Crystal record: CsAgTe (P63/mmc)

CsAgTe was derived from KAgTe (P63/mmc; itself a constructed crystal) by replacing K by Cs.

Structure relaxed by PBEsol in the program Quantum ESPRESSO. Also run on that structure: the hybrid HSE06 (VASP).

Computing times, on virtual CPUs of a shared Intel Xeon server
Method | k-points | One run
PBEsol (Quantum ESPRESSO) | 6×6×3 | 2.5 min on 2 CPUs
r2SCAN (VASP) | 6×6×3 | not given
MVS (VASP) | 6×6×3 | not given
HSE06 (VASP) | 4×4×2 | not given
HSEsol (VASP) | 4×4×2 | not given
One run is the wall time to compute the 6-atom cell from scratch, at fixed geometry with those k-points, plus any analysis of its bands, orbitals and charges, which differs between methods.

Spin-orbit coupling is left out of the gap, though the crystal holds Te. A mobility here is the drift mobility that phonons alone allow, with no impurities, defects or alloy disorder; a Hall mobility can be 0.6 to 2 times that. It is from the Boltzmann equation at the PBEsol geometry, with bands fitted to a separate HSE06 run and spin–orbit coupling added. The phonons and couplings are PBEsol's, as the program for them takes no meta-GGA. The phonons are adjusted to match the speeds of sound and zone-centre vibrations of PBEsol (Quantum ESPRESSO), and PBEsol's permittivity is lowered by a rule tuned to measured ones. In tests with r2SCAN the mobility was 0.7 to 1.2 times the highest measured one for the purest crystals (Si, Ge, GaAs and InP). Across 33 crystals this ratio was typically 1.3, as it was with PBEsol, and between 0.8 and 5 in four cases out of five. A change of under about 10% can be numerical.

The crystal is hexagonal (P63/mmc). Its primitive cell in JSON:
{"lattice_angstrom": [[4.7733, 0.0, 0.0], [-2.3867, 4.1338, 0.0], [0.0, 0.0, 10.9721]], "species": ["Cs", "Cs", "Ag", "Ag", "Te", "Te"], "fractional": [[0.0, 0.0, 0.0], [0.0, 0.0, 0.5], [0.3333, 0.6667, 0.25], [0.6667, 0.3333, 0.75], [0.3333, 0.6667, 0.75], [0.6667, 0.3333, 0.25]]}

Property | PBEsol | HSE06
Band gap (eV) | 0.54 | 1.50
Formation energy (eV/atom) | −0.629 | n/a
Volume per atom (Å³) | 36.08 | n/a
Electron mobility at 300 K (mean over directions), in cm²/(V s) | 445 | n/a

In PBEsol the gap is direct; the valence edge is mainly Te p and Ag d; the conduction edge is mainly Ag s and Te s. The machine-learned potential SevenNet-0 disagrees on the volume per atom, giving 39.83 Å³. r2SCAN in the program VASP disagrees on the formation energy, giving −0.790 eV/atom.

At 0 K, PBEsol finds no imaginary vibration at the zone centre.